Relaxed surfaces of In2Zn5S8 (P2)

Miller indices refer to the conventional cell with roughly a = 5.5 Å, b = 10.9 Å, c = 5.5 Å, beta = 90.2°. A slab's termination, or an adsorbate's site, needn't be the most stable one. Unless it was free, the lattice is the bulk crystal's, which may come from another functional.

A (101) slab (6 In, 24 S and 15 Zn atoms), relaxed in r2SCAN with the first 15 atoms held:
45
Lattice="7.7261 0 0 0 10.9759 0 0 0 24.1226" pbc="T T F"
S 3.784 9.642 11.011
Zn 1.945 2.726 11.12
Zn 5.808 2.722 11.12
S 0.01 4.113 11.119
S 3.88 4.113 11.121
Zn 1.945 8.241 11.12
In 5.808 8.28 11.12
S 0.106 9.642 11.229
In 3.863 0.161 13.041
S 1.787 1.438 13.041
S 5.939 1.438 13.041
Zn 0 5.386 13.041
Zn 3.863 5.392 13.041
S 1.927 6.769 12.97
S 5.799 6.769 13.111
S 4.055 9.171 6.344
S 0.027 4.199 7.184
S 3.887 4.207 7.191
S -0.001 9.654 7.151
Zn 5.789 8.435 7.503
In 2.143 8.519 7.529
Zn 1.953 3.136 7.757
Zn 5.823 3.135 7.758
S 5.822 6.793 9.096
S 2.131 1.391 9.174
S 5.625 1.39 9.178
Zn 0.021 5.369 9.166
Zn 3.895 5.364 9.171
In 0.013 0.193 9.253
S 1.97 6.782 9.253
S 3.84 4.099 14.922
S 7.718 4.057 14.912
S 7.606 9.573 14.878
Zn 1.964 2.672 15.042
Zn 5.73 2.696 15.024
S 3.952 9.625 15.049
Zn 5.775 8.205 15.146
In 1.926 8.278 15.076
Zn 7.668 5.73 16.427
In 7.674 0.572 16.489
Zn 3.885 5.75 16.464
S 2.112 1.374 16.875
S 5.556 1.472 16.904
S 1.909 6.752 17.031
S 5.782 6.828 17.004

A (021) slab (6 In, 24 S and 15 Zn atoms), relaxed in r2SCAN with the first 15 atoms held:
45
Lattice="5.4668 0 0 -0.0611 15.4388 0 0 0 24.2092" pbc="T T F"
S 4.046 3.908 11.029
Zn 2.733 1.944 11.138
Zn 2.718 5.878 11.065
S 4.079 7.74 11.127
Zn 2.703 9.683 11.119
S 4.165 11.482 11.106
In 2.688 13.416 11.245
S 4.118 0.094 11.26
S 1.349 1.802 12.987
S 1.39 5.892 13.036
Zn -0.031 7.792 12.99
Zn -0.046 11.595 13.046
In -0.015 3.825 13.095
S 1.327 9.654 13.062
S 1.21 13.534 13.18
S 3.802 11.765 6.484
S 4.085 0.075 7.099
S 4.154 3.955 7.164
S 4.219 7.757 7.22
Zn 2.927 13.513 7.53
Zn 3.097 2.031 7.67
Zn 3.089 5.865 7.743
In 3.026 9.883 7.659
Zn 5.428 3.952 9.103
S 1.299 13.368 9.107
S 1.371 2.063 9.166
S 1.329 5.85 9.185
Zn 0.019 7.814 9.213
In 5.381 15.391 9.197
S 1.253 9.761 9.296
S 4.052 15.319 14.844
S 3.997 7.732 14.868
S 4.016 11.584 14.938
Zn 2.692 9.713 14.989
S 4.108 3.927 15.117
Zn 2.671 5.702 15.109
Zn 2.625 13.545 15.084
In 2.692 1.845 15.242
Zn 0.266 11.672 16.398
Zn 0.227 15.383 16.42
In 0.386 7.661 16.516
S 1.136 1.902 17.027
S 1.462 5.666 17.013
S 1.438 9.787 16.972
S 1.352 13.488 17.016

A (120) slab (6 In, 24 S and 15 Zn atoms), relaxed in r2SCAN with the first 15 atoms held:
45
Lattice="5.4289 0 0 0.0615 15.4923 0 0 0 24.2087" pbc="T T F"
Zn 2.761 9.608 11.043
S 4.222 0.012 11.145
S 4.197 3.984 11.084
Zn 2.745 5.787 11.095
S 4.107 7.735 11.11
S 4.179 11.514 11.079
In 2.776 13.583 11.145
In 2.73 2.043 11.224
S 1.342 9.651 12.95
Zn 0.015 3.86 13.034
S 1.384 5.809 13.043
Zn 0.031 7.674 12.975
Zn 0.046 11.626 13.053
S 1.269 13.591 13.066
S 1.263 1.911 13.166
S 3.877 3.865 6.405
S 4.225 11.566 7.12
S 4.286 15.377 7.081
S 4.313 7.792 7.165
In 3.02 1.951 7.551
Zn 3.154 13.473 7.625
In 3.085 5.749 7.671
Zn 3.148 9.671 7.698
S 1.361 13.518 9.02
S 1.208 2.003 9.123
S 1.402 9.657 9.13
Zn 5.456 11.554 9.108
Zn 5.418 0.002 9.167
S 1.282 5.708 9.236
Zn 0.094 7.705 9.244
S 4.08 0.121 14.788
S 4.051 3.871 14.905
S 4.126 7.652 14.893
Zn 2.725 5.764 15.044
S 4.244 11.634 14.988
Zn 2.699 1.922 15.099
In 2.712 9.748 15.205
In 2.766 13.637 15.263
Zn 0.293 0.07 16.381
Zn 0.35 3.845 16.393
Zn 0.445 7.664 16.482
S 1.452 5.727 16.947
S 1.383 1.967 16.981
S 1.235 9.635 17.042
S 1.169 13.591 17.005

A (10-1) slab (6 In, 24 S and 15 Zn atoms), relaxed in r2SCAN with the first 15 atoms held:
45
Lattice="7.6828 0 0 0 10.9759 0 0 0 24.2354" pbc="T T F"
S 2.056 9.642 11.033
In 0.027 0.161 11.126
S 1.947 4.113 11.13
S 5.79 4.113 11.123
Zn 0.027 5.392 11.126
Zn 3.868 5.386 11.126
S 5.681 9.642 11.22
S 3.881 1.438 12.913
Zn 1.961 2.722 13.058
Zn 5.802 2.726 13.058
S 3.953 6.769 13.053
S 7.652 6.769 13.063
Zn 5.802 8.241 13.058
In 1.961 8.28 13.058
S 0.041 1.438 13.202
S 5.823 9.657 7.121
S 1.942 4.102 7.166
S 5.763 4.13 7.172
S 1.727 9.495 7.213
Zn 0.019 5.103 7.677
Zn 3.844 5.138 7.73
In 3.712 10.67 7.703
S 0.008 1.444 9.056
Zn 5.794 2.745 9.056
Zn 1.901 2.756 9.076
Zn 1.911 8.291 9.075
In 5.834 8.331 9.101
S 3.842 1.528 9.286
S 0.1 6.79 9.257
S 3.8 6.835 9.291
S 5.972 9.7 14.916
In 3.885 0.168 14.983
S 1.977 4.092 15.001
S 5.823 4.106 15.007
Zn 0.07 5.377 15.002
Zn 3.89 5.371 14.999
S 1.849 9.651 15.134
Zn 2.026 7.861 16.462
In 5.836 7.88 16.455
Zn 1.847 2.482 16.688
Zn 5.965 2.492 16.68
S 0.163 6.671 17.018
S 3.846 6.653 17.045
S 3.91 1.464 17.067
S 0.061 1.793 17.718

A (101) slab (12 In, 48 S and 30 Zn atoms), relaxed in r2SCAN:
90
Lattice="7.7261 0 0 0 21.9518 0 0 0 26.0055" pbc="T T F"
S 1.976 17.716 7.029
S 5.837 17.655 7.021
S 5.616 12.143 7.337
S 2.259 12.246 7.318
In 0.093 11.481 7.583
Zn 0.078 16.664 7.638
Zn 3.873 16.688 7.651
S 0.152 8.914 8.341
Zn 1.872 19.258 8.761
In 5.955 19.326 8.878
S 3.824 20.595 8.909
S 3.802 9.584 9.027
S 0.011 4.258 9.123
S 3.876 4.263 9.118
Zn 2.006 13.637 9.115
Zn 5.781 13.591 9.096
S 0.018 14.957 9.143
S 0.169 20.65 9.129
S 3.907 15.003 9.176
Zn 1.971 8.356 9.573
In 5.873 8.457 9.58
Zn 1.948 3.164 9.677
Zn 5.802 3.166 9.678
S 1.94 17.675 10.828
In 3.873 0.106 10.92
Zn 7.719 16.337 11.023
S 5.802 17.725 10.978
S 1.792 1.405 11.077
S 5.954 1.403 11.068
Zn 0.022 5.347 11.125
Zn 3.867 5.379 11.116
In 3.829 11.136 11.126
S 1.735 12.338 11.072
S 5.946 12.315 11.079
Zn 3.882 16.349 11.069
S 1.932 6.785 11.198
S 5.828 6.762 11.322
In 1.887 19.232 12.71
Zn 5.763 19.197 12.746
S 7.601 20.61 12.869
Zn 1.956 2.667 13.029
Zn 5.769 2.656 13.026
S 7.723 4.045 13.041
S 3.863 4.088 13.042
S 7.645 9.604 12.998
Zn 1.88 13.643 12.976
Zn 5.794 13.632 12.979
S 3.839 15.021 12.965
S 7.699 15.064 12.964
S 3.917 20.58 13.007
S 3.961 9.634 13.136
Zn 5.8 8.221 13.259
In 1.949 8.256 13.295
S 5.734 17.738 14.683
S 1.905 17.761 14.808
In 0.007 0.16 14.879
S 5.616 1.34 14.926
S 2.101 1.362 14.934
Zn 7.681 5.373 14.937
S 2.045 12.381 14.928
S 5.608 12.379 14.938
Zn 3.814 16.323 14.881
Zn 7.695 16.355 14.889
Zn 3.843 5.361 14.982
S 5.761 6.749 15.028
In 7.689 11.082 15.086
S 1.896 6.699 15.177
Zn 1.888 14.14 16.329
Zn 5.761 14.142 16.327
Zn 1.865 19.332 16.433
In 5.69 19.432 16.426
S 7.655 4.027 16.83
Zn 5.782 2.615 16.91
Zn 1.83 2.661 16.89
S 3.818 3.981 16.863
S 3.667 9.674 16.877
S 3.825 15.234 16.883
S 7.686 15.238 16.887
S 0.034 20.56 16.978
In 5.608 8.35 17.127
S 0.013 9.619 17.097
Zn 1.964 8.282 17.245
S 3.684 19.89 17.665
In 3.743 0.506 18.423
Zn 3.758 5.688 18.368
Zn 7.689 5.713 18.354
S 5.947 1.167 18.668
S 1.577 1.27 18.688
S 1.861 6.74 18.976
S 5.725 6.679 18.984
